Relaxed point defects in ScIrGa3 (Pm-3m)

Each is one defect in a periodic cell, named by the atoms that it adds and removes. Nearby atoms may have rearranged, and its site needn't be the most stable one. Unless it was free, the lattice is the bulk crystal's, which may come from another functional.

One interstitial H atom (Ga9HIr3Sc3), relaxed in r2SCAN with the lattice free:
16
Lattice="6.2517 0.0083 0.0809 6.2602 6.2759 0.0894 6.3327 0.0167 6.3326" pbc="T T T"
Ir 9.381 6.25 0.135
Sc 9.303 3.155 0.449
Ga 7.418 5.053 1.289
Ga 7.547 1.323 1.418
Ga 4.883 1.377 1.495
Ga 11.101 4.877 1.599
H 8.334 3.841 2.206
Sc 9.356 0.039 3.227
Sc 6.578 3.155 3.175
Ir 12.516 6.258 3.333
Ga 9.57 3.04 3.441
Ga 7.705 1.385 5.006
Ga 11.16 4.84 5.031
Ga 11.199 1.372 5.07
Ga 13.979 4.886 5.054
Ir 12.517 3.133 6.388
